Relaxed point defects in BaZn2As2 (I4/mmm)

Each is one defect in a periodic cell, named by the atoms that it adds and removes. Nearby atoms may have rearranged, and its site needn't be the most stable one. Unless it was free, the lattice is the bulk crystal's, which may come from another functional.

One As vacancy (As23Ba12Zn24, charge +3), loosely relaxed in r2SCAN+rVV10:
59
Lattice="8.1807 -8.1807 0 10.2259 2.0452 -6.7678 10.2259 2.0452 6.7678" pbc="T T T"
As 16.36 -4.09 -4.895
As 12.263 0.005 -4.903
Zn 16.113 -6.133 -3.591
Zn 18.408 -3.851 -3.593
Zn 10.226 -0.237 -3.595
Zn 12.505 2.042 -3.597
Zn 12.358 -6.11 -3.384
Zn 10.241 -4.022 -3.403
Zn 18.376 -0.084 -3.38
Zn 16.294 2.031 -3.405
Zn 14.313 -4.054 -3.301
Zn 22.502 -4.059 -3.336
Zn 8.148 -2.052 -3.333
Zn 12.317 -2.043 -3.313
Zn 16.326 -2.043 -3.304
Zn 20.491 -2.045 -3.321
Zn 6.132 -0.041 -3.32
Zn 14.313 -0.046 -3.316
As 10.284 -6.103 -1.905
As 18.375 1.99 -1.904
As 14.468 -6.149 -1.79
As 18.419 -2.2 -1.793
As 6.136 -2.076 -1.812
As 14.325 -2.052 -1.767
As 22.527 -2.047 -1.815
As 10.237 -1.906 -1.809
As 14.176 2.033 -1.812
Ba 8.189 -4.094 -0.104
Ba 24.534 -4.099 -0.106
Ba 4.107 -0.01 -0.106
Ba 20.471 -0.01 -0.108
Ba 12.265 -4.101 -0.006
Ba 16.356 0.006 -0.007
Ba 16.306 -4.038 0.145
Ba 20.525 -4.032 0.145
Ba 8.102 -0.062 0.147
Ba 12.339 -0.052 0.148
As 18.402 -6.13 1.74
As 10.209 -6.148 1.858
As 14.25 -6.142 1.86
As 6.086 -2.087 1.891
As 10.199 -2.102 1.875
As 14.303 -2.032 1.898
As 18.413 -1.979 1.862
As 22.54 -1.995 1.893
As 14.373 2.071 1.871
As 18.417 2.064 1.86
Zn 16.352 -6.165 3.324
Zn 18.434 -4.079 3.329
Zn 10.204 -0.007 3.333
Zn 12.278 2.069 3.332
Zn 14.325 -4.096 3.394
Zn 12.258 -2.053 3.401
Zn 16.365 -2.056 3.398
Zn 14.324 0.015 3.401
As 16.414 -4.147 4.871
As 12.238 0.034 4.877
Ba 14.335 -2.06 6.717
Ba 18.402 -6.124 6.752

One As vacancy (As23Ba12Zn24, charge +1), relaxed in r2SCAN+rVV10:
59
Lattice="8.1807 -8.1807 0 10.2259 2.0452 -6.7678 10.2259 2.0452 6.7678" pbc="T T T"
As 16.374 -4.103 -4.91
As 12.239 0.032 -4.905
Zn 12.354 -6.126 -3.384
Zn 14.344 -4.107 -3.377
Zn 22.463 -4.11 -3.383
Zn 10.226 -4.029 -3.401
Zn 16.378 -2.074 -3.375
Zn 20.447 -2.076 -3.364
Zn 8.2 -2.011 -3.382
Zn 12.269 -2.013 -3.374
Zn 18.398 -0.084 -3.387
Zn 6.164 0.006 -3.364
Zn 14.283 0.001 -3.375
Zn 10.22 0.171 -3.353
Zn 16.303 2.043 -3.403
Zn 12.106 2.053 -3.356
Zn 16.525 -6.127 -3.348
Zn 18.393 -4.261 -3.348
As 10.277 -6.11 -1.905
As 14.329 -2.059 -1.851
As 10.241 -1.907 -1.852
As 14.182 2.028 -1.852
As 18.382 1.992 -1.906
As 14.46 -6.148 -1.834
As 18.42 -2.192 -1.836
As 6.146 -2.068 -1.842
As 22.517 -2.058 -1.84
Ba 8.188 -4.095 0.006
Ba 12.253 -4.105 -0.037
Ba 20.502 -4.053 0.049
Ba 24.539 -4.087 0.005
Ba 4.069 0 -0.017
Ba 16.371 0.014 -0.036
Ba 20.465 0.001 -0.018
Ba 24.542 -0.015 -0.001
Ba 16.316 -4.047 0.053
Ba 12.322 -0.052 0.06
Ba 8.158 -0.049 0.051
As 18.395 -6.123 1.74
As 14.272 -6.134 1.849
As 18.405 -2.001 1.849
As 10.185 -6.149 1.865
As 6.109 -2.057 1.868
As 10.21 -2.082 1.853
As 14.309 -2.04 1.864
As 22.507 -2.019 1.869
As 14.353 2.061 1.854
As 18.42 2.085 1.864
Zn 16.348 -6.164 3.329
Zn 18.434 -4.075 3.331
Zn 10.222 -0.004 3.315
Zn 12.273 2.052 3.317
Zn 14.321 -4.101 3.393
Zn 12.26 -2.069 3.391
Zn 16.371 -2.053 3.39
Zn 14.338 0.01 3.388
As 16.41 -4.141 4.879
As 12.249 0.021 4.863
Ba 18.414 -6.131 6.741

One Ba vacancy (As24Ba11Zn24, charge -2), loosely relaxed in r2SCAN+rVV10:
59
Lattice="8.1807 -8.1807 0 10.2259 2.0452 -6.7678 10.2259 2.0452 6.7678" pbc="T T T"
As 16.341 -4.068 -4.88
As 12.268 0.006 -4.877
Zn 16.369 -6.126 -3.388
Zn 14.306 -4.087 -3.375
Zn 18.399 -4.096 -3.391
Zn 22.506 -4.07 -3.359
Zn 8.163 -2.055 -3.359
Zn 12.297 -2.037 -3.369
Zn 16.355 -2.034 -3.373
Zn 6.117 -0.035 -3.355
Zn 10.22 -0.005 -3.386
Zn 14.31 -0.025 -3.369
Zn 12.278 2.052 -3.387
As 10.255 -6.134 -1.908
As 18.406 2.019 -1.909
As 14.306 -6.159 -1.839
As 6.124 -2.093 -1.817
As 10.234 -2.075 -1.839
As 14.333 -2.063 -1.799
As 18.43 -2.035 -1.839
As 22.544 -2.032 -1.816
As 10.237 2.037 -1.841
As 14.348 2.038 -1.839
Ba 8.2 -4.372 -0.015
Ba 12.262 -4.107 -0.005
Ba 16.385 -4.118 -0.003
Ba 24.817 -4.1 -0.017
Ba 20.523 -4.026 -0.006
Ba 8.12 -0.059 -0.005
Ba 3.813 0.02 0.005
Ba 12.251 0.025 -0.009
Ba 16.371 0.01 -0.007
Ba 20.442 0.273 0.003
As 14.288 -6.131 1.832
As 18.401 -6.128 1.835
As 6.093 -2.061 1.808
As 10.207 -2.057 1.835
As 14.303 -2.031 1.79
As 18.404 -2.016 1.831
As 22.514 -2.001 1.809
As 14.33 2.066 1.833
As 10.228 -6.11 1.902
As 18.382 2.045 1.903
Zn 16.359 -6.144 3.38
Zn 10.262 -4.07 3.414
Zn 14.327 -4.068 3.363
Zn 18.419 -4.085 3.38
Zn 22.519 -4.058 3.35
Zn 8.148 -2.067 3.352
Zn 12.283 -2.06 3.368
Zn 16.34 -2.057 3.361
Zn 20.477 -2.036 3.351
Zn 6.128 -0.023 3.351
Zn 10.237 0.005 3.388
Zn 14.334 -0.007 3.366
Zn 12.267 2.035 3.388
As 16.37 -4.097 4.87
As 12.298 -0.025 4.873
Ba 14.317 -2.052 6.763

One Zn vacancy (As24Ba12Zn23, charge -2), loosely relaxed in r2SCAN+rVV10:
59
Lattice="8.1807 -8.1807 0 10.2259 2.0452 -6.7678 10.2259 2.0452 6.7678" pbc="T T T"
Ba 18.416 -6.093 -6.665
Ba 14.307 -2.069 -6.737
As 16.288 -4.08 -4.944
As 12.251 0.01 -4.896
Zn 16.492 -6.01 -3.391
Zn 14.286 -4.105 -3.443
Zn 16.485 -2.159 -3.381
Zn 20.337 -2.171 -3.39
Zn 12.261 -2.058 -3.389
Zn 6.141 0.008 -3.387
Zn 14.309 -0.005 -3.386
Zn 12.168 2.16 -3.389
Zn 10.22 -0.037 -3.329
Zn 18.409 0.011 -3.319
As 14.328 -6.143 -1.879
As 14.328 -2.07 -1.881
As 22.514 -2.07 -1.882
As 14.339 2.044 -1.882
As 10.231 -6.176 -1.845
As 6.145 -2.059 -1.844
As 10.229 -2.138 -1.839
As 18.424 -1.996 -1.825
As 10.241 1.967 -1.833
As 18.437 2.108 -1.837
Ba 16.402 -4.085 -0.118
Ba 20.424 -4.084 -0.119
Ba 12.286 -4.116 0.013
Ba 24.538 -4.057 0.012
Ba 4.098 0.007 0.03
Ba 8.209 -0.005 -0.025
Ba 12.266 -0.016 -0.044
Ba 16.367 -0.002 -0.044
Ba 20.439 -0.004 -0.025
Ba 8.183 -4.133 0.107
As 10.285 -6.131 1.813
As 14.385 -6.113 1.826
As 18.429 -6.115 1.831
As 14.308 -2.035 1.84
As 18.37 -2.045 1.836
As 22.413 -2.048 1.83
As 14.306 2.052 1.833
As 6.138 -2.034 1.876
As 10.209 -2.035 1.873
As 18.402 2.049 1.873
Zn 12.29 -6.145 3.312
Zn 16.397 -6.107 3.375
Zn 14.34 -4.088 3.38
Zn 18.409 -4.085 3.383
Zn 22.491 -4.093 3.38
Zn 12.25 -2.073 3.378
Zn 16.353 -2.055 3.384
Zn 20.405 -2.099 3.376
Zn 6.169 0.026 3.377
Zn 10.241 0.018 3.379
Zn 14.322 0.007 3.38
Zn 18.412 -0.014 3.384
Zn 12.272 2.029 3.383
As 16.383 -4.081 4.928
As 12.287 -0.019 4.923

One interstitial As atom (As25Ba12Zn24, charge +1), loosely relaxed in r2SCAN+rVV10:
61
Lattice="8.1807 -8.1807 0 10.2259 2.0452 -6.7678 10.2259 2.0452 6.7678" pbc="T T T"
Ba 14.303 -2.025 -6.731
As 16.293 -4.1 -4.944
As 12.194 -0.046 -4.914
Zn 18.343 -4.176 -3.459
Zn 10.28 -4.166 -3.37
Zn 14.26 -4.121 -3.423
Zn 12.309 -2.134 -3.409
Zn 16.325 -2.064 -3.425
Zn 14.295 -0.051 -3.405
Zn 18.355 -0.028 -3.418
Zn 12.231 2.012 -3.425
Zn 16.267 -6.065 -3.237
Zn 5.961 0.052 -3.228
Zn 10.444 -0.212 -3.024
Zn 8.313 -2.285 -2.864
As 22.534 -2.11 -2.121
As 18.396 -2.152 -1.922
As 14.324 -2.074 -1.871
As 10.188 1.953 -1.873
As 14.27 2 -1.897
As 18.42 2.02 -1.882
As 10.233 -6.193 -1.849
As 14.21 -6.073 -1.768
As 6.127 -2.038 -1.832
As 10.442 -2.288 -1.617
Ba 20.606 -0.141 -0.698
Ba 24.405 -3.977 -0.378
Ba 16.406 0.063 -0.068
Ba 16.327 -4.078 -0.04
Ba 20.408 -4.102 -0.002
Ba 4.048 -0.002 0.012
Ba 8.164 -0.004 0.043
Ba 20.351 3.982 0.015
Ba 8.178 -4.149 0.094
Ba 12.295 -0.018 0.062
Ba 12.316 -4.151 0.174
As 17.762 2.581 1.714
As 10.16 -6.193 1.789
As 14.332 -6.184 1.821
As 18.345 -6.059 1.825
As 6.098 -2.037 1.829
As 14.364 -2.015 1.771
As 22.448 -2.034 1.767
As 14.257 2.093 1.8
As 10.178 -1.99 1.861
As 18.434 -1.919 1.886
As 19.325 0.859 1.859
Zn 12.238 -6.258 3.259
Zn 10.186 -4.145 3.257
Zn 14.404 -4.088 3.256
Zn 22.49 -4.061 3.335
Zn 12.323 -2.022 3.251
Zn 16.366 -2.014 3.348
Zn 14.362 0.032 3.267
Zn 12.25 2.062 3.318
Zn 16.344 -6.144 3.376
Zn 6.129 -0.027 3.366
Zn 10.24 0.063 3.353
Zn 18.433 -4.118 3.452
As 12.362 0.002 4.827
As 16.37 -4.062 4.882

One interstitial As atom (As25Ba12Zn24, charge +3), loosely relaxed in r2SCAN+rVV10:
61
Lattice="8.1807 -8.1807 0 10.2259 2.0452 -6.7678 10.2259 2.0452 6.7678" pbc="T T T"
As 12.499 0.02 -5.075
As 16.317 -3.942 -5.005
Zn 10.615 -0.01 -3.725
Zn 16.287 -5.817 -3.522
Zn 18.386 -4.005 -3.514
Zn 12.382 -2.02 -3.459
Zn 12.385 2.053 -3.486
Zn 12.275 -6.079 -3.411
Zn 14.266 -4.037 -3.383
Zn 22.455 -4.084 -3.318
Zn 16.324 -2.056 -3.284
Zn 20.476 -2.079 -3.324
Zn 18.39 -0.082 -3.257
Zn 14.316 -0.033 -3.272
Zn 16.326 2.05 -3.229
As 8.602 0.051 -2.32
As 10.248 -1.981 -1.969
As 10.241 2.007 -1.98
As 14.373 -6.142 -1.894
As 6.18 -2.049 -1.886
As 10.291 -6.052 -1.837
As 18.409 -2.161 -1.802
As 14.267 -2.092 -1.774
As 22.517 -2.053 -1.802
As 14.259 2.023 -1.789
As 18.421 2.006 -1.718
Ba 8.236 -8.121 -0.052
Ba 20.483 -0.026 -0.059
Ba 16.335 -4.166 0.042
Ba 20.458 -4.114 0.02
Ba 24.517 -4.069 -0.018
Ba 8.21 -4.006 0.005
Ba 4.173 0.035 -0.033
Ba 16.298 -0.045 -0.002
Ba 12.284 -4.089 0.103
Ba 12.202 -0.022 0.067
Ba 8.093 -0.027 0.667
As 10.219 -6.122 1.841
As 18.369 -2.128 1.759
As 22.483 -2.001 1.833
As 14.266 2.075 1.816
As 18.391 -6.13 1.938
As 14.288 -2.035 1.857
As 18.469 2.07 1.903
As 14.274 -6.106 1.981
As 6.112 -2.059 1.996
As 10.219 -2.06 1.96
Zn 20.435 -2.095 3.273
Zn 18.322 -0.276 3.278
Zn 14.28 -0.004 3.349
Zn 18.438 -4.077 3.421
Zn 14.321 -4.048 3.435
Zn 16.313 -2.11 3.355
Zn 12.284 -2.049 3.435
Zn 16.137 2.031 3.39
Zn 12.279 2.086 3.418
Zn 16.35 -6.129 3.525
Zn 10.268 0.004 3.491
As 16.409 -4.071 4.95
As 12.323 0.034 4.943
Ba 14.35 -2.018 6.678

One interstitial As atom (As25Ba12Zn24, charge -1), loosely relaxed in r2SCAN+rVV10:
61
Lattice="8.1807 -8.1807 0 10.2259 2.0452 -6.7678 10.2259 2.0452 6.7678" pbc="T T T"
As 16.348 -4.008 -4.898
As 12.352 -0.002 -4.883
As 8.96 0.775 -4.924
Zn 14.269 -4.151 -3.456
Zn 12.214 -2.093 -3.451
Zn 18.416 -4.102 -3.385
Zn 22.452 -4.11 -3.411
Zn 20.442 -2.088 -3.409
Zn 16.325 -2.04 -3.416
Zn 14.327 -0.047 -3.422
Zn 18.428 -0.028 -3.384
Zn 12.249 2.069 -3.386
Zn 16.43 -5.93 -3.141
Zn 8.044 -2.318 -3.135
Zn 5.869 -0.134 -3.141
Zn 10.421 0.071 -3.132
As 14.313 -6.199 -1.877
As 10.282 -6.085 -1.915
As 14.2 -2.168 -1.912
As 10.168 -2.056 -1.882
As 18.41 -2.079 -1.861
As 22.474 -2.089 -1.868
As 14.289 2.037 -1.869
As 18.371 2.013 -1.843
As 18.499 -6.036 -1.68
As 5.968 -2.206 -1.683
Ba 16.184 -0.192 -0.472
Ba 12.242 -4.124 -0.02
Ba 20.487 -4.05 0.034
Ba 8.153 -0.056 0.001
Ba 24.441 -0.099 0.031
Ba 8.125 -4.111 0.051
Ba 16.364 -4.11 0.073
Ba 4.055 -0.078 0.07
Ba 12.233 -0.019 0.053
Ba 24.637 -4.256 0.164
Ba 20.27 0.107 0.189
As 10.174 -6.173 1.803
As 14.254 -6.144 1.812
As 10.212 -2.101 1.827
As 14.285 -2.058 1.804
As 22.46 -2.075 1.785
As 18.338 -2.196 1.882
As 6.173 -2.013 1.88
As 17.563 1.187 1.852
As 10.122 1.94 1.881
As 14.167 1.992 1.871
Zn 18.383 -4.167 3.347
Zn 22.493 -4.109 3.312
Zn 20.43 -2.055 3.313
Zn 16.267 -6.176 3.381
Zn 14.266 -4.111 3.354
Zn 12.246 -2.102 3.356
Zn 16.268 -2.092 3.382
Zn 10.184 -0.09 3.385
Zn 14.259 -0.073 3.383
Zn 6.11 0.02 3.38
Zn 12.195 2.016 3.35
As 16.297 -4.13 4.899
As 12.235 -0.071 4.906
Ba 18.53 -6.02 6.282

One interstitial Ba atom (As24Ba13Zn24, charge +2), loosely relaxed in r2SCAN+rVV10:
61
Lattice="8.1807 -8.1807 0 10.2259 2.0452 -6.7678 10.2259 2.0452 6.7678" pbc="T T T"
Ba 10.199 2.031 -6.735
As 16.344 -4.199 -4.975
As 12.126 0.005 -4.979
Zn 16.367 -2.236 -3.558
Zn 14.092 -0.012 -3.56
Zn 14.269 -4.183 -3.476
Zn 12.198 -2.073 -3.476
Zn 12.187 2.096 -3.472
Zn 18.437 -4.173 -3.429
Zn 12.24 -6.053 -3.261
Zn 16.408 -6.043 -3.215
Zn 10.307 -4.142 -3.219
Zn 10.297 0.026 -3.21
Zn 8.403 -2.033 -3.13
Zn 6.13 0.19 -3.133
As 14.264 -2.144 -2.011
As 18.482 -2.123 -1.979
As 14.222 2.137 -2.02
As 18.5 2.099 -2.005
As 6.163 -2.071 -1.853
As 10.252 -6.163 -1.685
As 18.472 -6.107 -1.749
As 14.333 -6.028 -1.718
As 10.367 -2.053 -1.712
As 22.47 -2.113 -1.748
Ba 16.337 0.033 -1.467
Ba 24.515 -4.201 0.045
Ba 8.17 -4.09 0.033
Ba 12.297 -4.068 0.034
Ba 20.445 -4.092 0.035
Ba 16.392 -3.973 0.025
Ba 4.096 -0.004 0.035
Ba 8.216 0.041 0.035
Ba 12.392 0.03 0.047
Ba 20.335 -0.032 0.024
Ba 24.501 -0.048 0.033
Ba 16.387 -0.03 1.537
As 10.199 -6.109 1.762
As 18.431 -6.07 1.827
As 14.309 -5.997 1.791
As 22.43 -2.072 1.826
As 10.329 -2.027 1.797
As 6.105 -2.02 1.928
As 14.224 -2.098 2.084
As 18.495 -2.137 2.097
As 14.242 2.119 2.057
As 18.459 2.143 2.086
Zn 8.366 -2.047 3.216
Zn 6.145 0.217 3.208
Zn 12.219 -6.052 3.298
Zn 16.389 -6.062 3.295
Zn 10.307 -4.12 3.342
Zn 10.314 0.047 3.295
Zn 12.188 2.073 3.505
Zn 14.288 -4.164 3.553
Zn 18.456 -4.175 3.551
Zn 16.351 -2.265 3.643
Zn 12.182 -2.095 3.551
Zn 14.128 0.001 3.634
As 12.163 -0.019 5.048
As 16.367 -4.232 5.057

One interstitial Zn atom (As24Ba12Zn25, charge +2), loosely relaxed in r2SCAN+rVV10:
61
Lattice="8.1807 -8.1807 0 10.2259 2.0452 -6.7678 10.2259 2.0452 6.7678" pbc="T T T"
Ba 10.206 2.042 -6.737
As 12.204 -0.016 -4.954
As 16.318 -4.126 -4.943
Zn 14.242 -0.015 -3.467
Zn 12.284 -6.132 -3.383
Zn 16.341 -6.124 -3.375
Zn 10.22 -4.083 -3.381
Zn 14.268 -4.128 -3.434
Zn 18.395 -4.137 -3.428
Zn 12.253 -2.079 -3.444
Zn 16.369 -2.104 -3.442
Zn 10.23 -0.034 -3.367
Zn 12.233 2.052 -3.44
Zn 6.128 0.175 -3.191
Zn 8.375 -2.024 -3.149
As 14.288 2.074 -1.95
As 10.234 -6.145 -1.897
As 14.293 -2.089 -1.929
As 18.46 -2.103 -1.916
As 22.528 -2.039 -1.88
As 10.214 2.01 -1.881
As 18.448 2.065 -1.923
As 14.32 -6.062 -1.771
As 10.342 -2.068 -1.762
As 6.144 -2.056 -1.746
Ba 16.337 0.009 -0.661
Ba 20.456 -4.102 -0.07
Ba 12.286 -4.082 0.039
Ba 24.535 -4.142 -0.005
Ba 16.393 -4.027 -0.002
Ba 24.497 -0.05 0.045
Ba 4.056 0.036 0.043
Ba 12.33 0.017 -0.001
Ba 20.386 -0.036 -0.007
Ba 8.22 0.056 0.049
Ba 8.207 -4.134 0.052
As 10.206 -6.116 1.807
As 14.332 -6.072 1.815
As 18.449 -6.07 1.805
As 22.429 -2.09 1.802
As 10.253 -2.002 1.828
As 6.126 -2.036 1.854
As 14.389 -1.955 1.888
As 18.287 -1.922 1.904
As 14.411 1.953 1.88
As 18.312 1.967 1.899
Zn 16.405 -0.007 2.385
Zn 12.263 -6.098 3.325
Zn 16.393 -6.116 3.33
Zn 10.269 -4.079 3.343
Zn 8.231 -2.055 3.33
Zn 10.26 0.047 3.338
Zn 6.152 0.074 3.304
Zn 14.344 -4.095 3.395
Zn 18.397 -4.083 3.388
Zn 12.258 -2.033 3.388
Zn 12.269 2.031 3.383
Zn 16.33 -2.233 3.595
Zn 14.147 -0.005 3.557
As 16.378 -4.196 4.998
As 12.203 -0.008 4.99

As in place of one Ba atom (As25Ba11Zn24, charge -1), relaxed in r2SCAN+rVV10:
60
Lattice="8.1807 -8.1807 0 10.2259 2.0452 -6.7678 10.2259 2.0452 6.7678" pbc="T T T"
As 16.333 -4.045 -4.883
As 12.3 -0.005 -4.86
Zn 16.359 -6.076 -3.359
Zn 18.393 -4.096 -3.401
Zn 14.314 -4.047 -3.357
Zn 22.491 -4.04 -3.358
Zn 10.256 0.006 -3.361
Zn 12.252 2.066 -3.399
Zn 16.248 2.137 -3.387
Zn 16.327 -2.051 -3.344
Zn 12.321 -2.029 -3.348
Zn 14.302 -0.011 -3.322
As 10.255 -6.122 -1.91
As 6.191 -2.013 -1.944
As 18.42 2.023 -1.91
As 14.301 -6.13 -1.839
As 10.247 -2.059 -1.843
As 18.425 -2.059 -1.829
As 14.331 -2.045 -1.766
As 22.551 -1.994 -1.838
As 10.217 2.043 -1.843
As 14.299 2.07 -1.815
Ba 8.198 -4.377 -0.023
Ba 12.28 -4.072 -0.006
Ba 16.378 -4.095 0.003
Ba 4.156 -4.017 -0.008
Ba 20.499 -4.029 -0.006
Ba 24.614 -4.01 -0.017
Ba 8.105 -0.074 -0.006
Ba 3.798 0.02 0.01
Ba 12.254 0.017 -0.013
Ba 16.362 0.001 -0.006
Ba 20.525 0.085 0.003
As 19.506 3.158 -0.008
As 14.295 -6.105 1.831
As 10.223 -2.054 1.827
As 18.426 -2.055 1.801
As 14.31 -2.024 1.753
As 22.539 -1.982 1.827
As 10.219 2.044 1.834
As 14.297 2.073 1.814
As 10.234 -6.098 1.898
As 6.155 -1.984 1.928
As 18.384 2.066 1.894
Zn 16.36 -6.1 3.347
Zn 14.324 -4.034 3.34
Zn 22.506 -4.037 3.343
Zn 8.229 -2.201 3.325
Zn 16.342 -2.054 3.31
Zn 12.309 -2.038 3.344
Zn 20.497 -2.043 3.347
Zn 10.277 0.002 3.349
Zn 14.312 -0.021 3.326
Zn 10.273 -4.073 3.416
Zn 18.416 -4.096 3.388
Zn 18.49 -0.111 3.376
Zn 12.262 2.038 3.391
Zn 16.214 2.111 3.414
As 16.347 -4.057 4.85
As 12.315 -0.022 4.867

As in place of one Zn atom (As25Ba12Zn23, charge +1), relaxed in r2SCAN+rVV10:
60
Lattice="8.1807 -8.1807 0 10.2259 2.0452 -6.7678 10.2259 2.0452 6.7678" pbc="T T T"
As 16.279 -4.081 -4.888
As 12.287 -0.003 -4.943
Zn 10.231 -0.052 -3.458
Zn 16.293 -6.199 -3.382
Zn 12.279 -6.138 -3.379
As 18.405 -4.098 -3.384
Zn 12.274 -2.035 -3.387
Zn 16.294 -1.966 -3.378
Zn 14.313 0.008 -3.383
Zn 12.344 1.985 -3.387
Zn 14.267 -4.086 -3.313
Zn 22.541 -4.093 -3.337
As 6.146 -2.049 -1.86
As 10.228 -2.043 -1.861
As 18.41 -1.988 -1.87
As 10.233 1.958 -1.88
As 18.413 2.037 -1.858
As 10.24 -6.148 -1.848
As 14.315 -6.145 -1.823
As 22.515 -2.052 -1.834
As 14.306 -2.029 -1.829
As 14.331 2.04 -1.831
Ba 8.191 -4.088 -0.062
Ba 12.278 -4.077 -0.02
Ba 16.343 -4.095 0.049
Ba 24.535 -4.093 -0.023
Ba 4.095 0 -0.033
Ba 8.177 0.007 0.017
Ba 12.293 0.003 0.025
Ba 16.347 0.011 0.026
Ba 20.487 -0.003 0.012
Ba 20.469 -4.087 0.056
As 6.129 -2.026 1.833
As 10.221 -2.026 1.828
As 18.395 -2.035 1.843
As 18.397 2.045 1.824
As 10.284 -6.129 1.867
As 14.306 -6.131 1.851
As 18.408 -6.12 1.85
As 14.298 -2.043 1.857
As 22.498 -2.044 1.861
As 14.315 2.054 1.853
Zn 8.182 -2.003 3.336
Zn 16.355 -6.137 3.38
Zn 14.325 -4.09 3.388
Zn 18.413 -4.081 3.386
Zn 10.299 -4.01 3.383
Zn 16.355 -2.05 3.383
Zn 12.271 -2.041 3.385
Zn 20.447 -2.046 3.384
Zn 6.135 0.008 3.384
Zn 10.236 0.003 3.38
Zn 14.319 0.007 3.383
Zn 18.41 0.001 3.375
Zn 12.275 2.033 3.385
Zn 16.351 2.041 3.384
As 16.378 -4.094 4.92
As 12.277 -0.018 4.914
Ba 14.312 -2.037 6.738
Ba 10.241 2.031 6.714

Ba in place of one As atom (As23Ba13Zn24, charge +3), relaxed in r2SCAN+rVV10:
60
Lattice="8.1807 -8.1807 0 10.2259 2.0452 -6.7678 10.2259 2.0452 6.7678" pbc="T T T"
Ba 18.411 -6.131 -6.736
As 16.149 -3.957 -5.163
As 12.23 -0.006 -4.945
Zn 12.897 2.078 -3.981
Zn 10.026 -0.137 -3.869
Zn 18.171 -4.123 -3.773
Zn 16.546 -6.09 -3.663
Zn 16.325 -2.134 -3.371
Zn 8.122 -1.96 -3.373
Zn 18.342 -0.168 -3.352
Zn 16.256 2.041 -3.366
Zn 12.416 -6.065 -3.332
Zn 14.397 -4.096 -3.344
Zn 22.467 -4 -3.279
Zn 10.205 -3.898 -3.335
Zn 20.433 -2.121 -3.279
Zn 6.191 0.024 -3.349
Zn 12.278 -1.944 -3.214
Zn 14.271 -0.098 -3.236
As 18.384 1.981 -1.966
As 10.248 -6.062 -1.95
As 14.597 -6.144 -1.867
As 18.392 -2.41 -1.842
As 6.149 -2.062 -1.807
As 14.327 -2.095 -1.751
As 22.505 -2.038 -1.753
As 10.192 -1.631 -1.819
As 14.142 2.043 -1.78
Ba 10.855 1.909 -1.598
Ba 4.12 0.058 -0.312
Ba 20.384 -0.009 -0.167
Ba 8.142 -4.086 -0.086
Ba 12.237 -4.116 -0.067
Ba 24.542 -4.078 -0.061
Ba 16.357 -0.023 -0.096
Ba 16.219 -3.992 0.218
Ba 7.99 -0.143 0.306
Ba 20.652 -3.836 0.456
Ba 12.481 -0.264 0.47
As 18.385 -6.133 1.639
As 18.211 2.016 1.643
As 10.169 -6.083 1.806
As 14.18 -6.132 1.878
As 10.171 -2.16 1.898
As 18.39 -1.936 1.886
As 14.36 2.081 1.904
As 6.012 -2.089 1.963
As 14.333 -2.1 2.029
As 22.521 -1.891 2.016
Zn 16.34 -6.179 3.263
Zn 18.428 -4.072 3.28
Zn 10.184 -0.018 3.278
Zn 12.242 2.089 3.293
Zn 14.365 0.026 3.434
Zn 14.33 -4.147 3.493
Zn 12.216 -2.105 3.453
Zn 16.4 -2.066 3.474
As 12.197 0.069 4.817
As 16.466 -4.216 4.851
Ba 14.229 -1.968 6.726

Ba in place of one As atom (As23Ba13Zn24, charge +5), loosely relaxed in r2SCAN+rVV10:
60
Lattice="8.1807 -8.1807 0 10.2259 2.0452 -6.7678 10.2259 2.0452 6.7678" pbc="T T T"
As 16.31 -4.038 -4.977
As 12.313 -0.039 -4.97
Zn 15.876 -6.125 -3.874
Zn 18.393 -3.602 -3.872
Zn 10.234 -0.477 -3.871
Zn 12.737 2.045 -3.874
Zn 12.445 -6.079 -3.343
Zn 22.457 -4.031 -3.267
Zn 10.272 -3.933 -3.349
Zn 8.126 -2.008 -3.261
Zn 18.346 -0.166 -3.341
Zn 16.196 2.012 -3.346
Zn 14.361 -4.023 -3.206
Zn 16.289 -2.082 -3.211
Zn 20.515 -2.082 -3.244
Zn 12.354 -1.996 -3.201
Zn 6.176 -0.065 -3.243
Zn 14.262 -0.072 -3.197
As 10.308 -6.085 -1.956
As 18.353 1.966 -1.954
Ba 18.395 -6.125 -1.821
As 10.236 -1.704 -1.755
As 13.967 2.043 -1.756
As 14.668 -6.149 -1.744
As 18.419 -2.394 -1.745
As 6.14 -2.08 -1.741
As 14.332 -2.059 -1.656
As 22.531 -2.046 -1.743
Ba 8.215 -4.072 -0.217
Ba 24.546 -4.141 -0.215
Ba 4.124 0.012 -0.216
Ba 20.419 -0.014 -0.216
Ba 12.259 -4.09 0.002
Ba 16.376 0.02 0.002
Ba 16.201 -3.926 0.399
Ba 20.652 -3.898 0.409
Ba 7.978 -0.216 0.412
Ba 12.431 -0.163 0.383
As 18.397 -6.129 1.61
As 10.239 -6.104 1.785
As 18.38 2.029 1.788
As 14.183 -6.153 1.918
As 10.182 -2.164 1.931
As 18.428 -1.91 1.92
As 14.437 2.086 1.932
As 6.012 -2.14 2.011
As 14.302 -2.027 2.036
As 22.602 -1.926 2.009
Zn 16.349 -6.189 3.271
Zn 18.457 -4.076 3.271
Zn 10.193 -0.006 3.282
Zn 12.276 2.078 3.28
Zn 14.316 -4.11 3.468
Zn 12.236 -2.068 3.479
Zn 16.384 -2.046 3.47
Zn 14.344 0.033 3.485
As 16.468 -4.2 4.835
As 12.191 0.08 4.85
Ba 14.324 -2.033 6.733
Ba 10.225 2.032 6.731
